Relaxed structures: In0.25Ga0.75As/In0.25Al0.75As on In0.125Al0.875As(001)

Each layer is strained to the substrate's lattice, and an alloy is one quasirandom cell.

A superlattice of the two layers (Al17As48Ga17In14), relaxed in r2SCAN:
96
Lattice="8.0865 0 0 0 8.0865 0 0 0 34.8443" pbc="T T T"
Ga 4.13 0.008 0.742
In 8.019 0.009 0.713
Ga 8.01 4.036 0.726
Ga 4.111 4.035 0.78
As 2.004 4.037 2.017
As 2.119 0.006 2.081
As 5.988 0.014 2.333
As 6.073 4.031 2.268
In 2.031 6.047 3.65
In 2.03 2.039 3.663
Ga 6.052 2.035 3.727
Ga 6.055 6.053 3.676
As 7.989 6.065 5.149
As 4.119 2.031 5.209
As 8.008 2.019 5.191
As 4.141 6.053 5.165
Ga 4.087 4.061 6.564
Ga 8.038 4.061 6.563
Ga 4.089 8.066 6.567
Ga 8.04 8.067 6.564
As 2.03 4.13 7.88
As 2.02 7.996 7.897
As 6.067 -0.001 8.024
As 6.051 4.043 8.008
In 2.039 2.029 9.403
Ga 6.053 2.032 9.408
Ga 2.037 6.052 9.382
Ga 6.055 6.054 9.401
As 8.082 5.983 10.76
As 4.057 6.074 10.824
As 4.15 2.006 10.919
As 7.985 2.107 10.856
Ga 4.083 4.063 12.243
Ga 8.034 4.07 12.278
Ga 4.099 8.061 12.297
In 8.043 8.061 12.314
As 2.034 4.05 13.562
As 6.032 4.072 13.738
As 2.131 8.082 13.701
As 5.968 8.066 13.875
In 2.066 2.069 15.231
Ga 6.018 2.065 15.185
In 2.068 6.019 15.247
Ga 6.018 6.027 15.231
As 7.967 2.127 16.634
As 7.974 5.961 16.661
As 4.166 2.045 16.776
As 4.159 6.044 16.805
In 8.004 0.009 18.13
Al 8.002 4.035 18.142
Al 4.126 0.009 18.154
Al 4.114 4.035 18.195
As 2.001 4.036 19.422
As 2.113 0.007 19.494
As 6.072 4.031 19.686
As 5.969 0.014 19.756
In 2.028 2.041 21.085
Al 6.053 2.036 21.139
In 2.029 6.046 21.07
Al 6.054 6.052 21.092
As 4.124 2.031 22.631
As 8.001 2.021 22.615
As 4.144 6.055 22.589
As 7.983 6.065 22.573
Al 4.078 4.06 23.985
Al 8.043 4.06 23.984
Al 4.08 8.068 23.985
Al 8.046 8.069 23.983
As 2.026 4.141 25.302
As 2.019 7.989 25.316
As 6.05 4.044 25.424
As 6.065 8.086 25.438
In 2.039 2.029 26.825
Al 6.05 2.03 26.822
Al 2.036 6.056 26.815
Al 6.052 6.056 26.821
As 8.078 5.973 28.18
As 4.156 2.007 28.346
As 7.977 2.112 28.278
As 4.054 6.077 28.25
Al 4.08 4.064 29.67
Al 8.036 4.068 29.709
Al 4.091 8.063 29.72
In 8.035 8.06 29.736
As 2.034 4.05 30.982
As 2.126 8.082 31.126
As 6.033 4.069 31.163
As 5.954 8.069 31.308
Al 6.028 2.067 32.613
In 2.069 2.071 32.662
In 2.071 6.017 32.677
Al 6.029 6.025 32.653
As 7.97 2.124 34.061
As 7.977 5.964 34.087
As 4.175 2.044 34.199
As 4.171 6.043 34.225
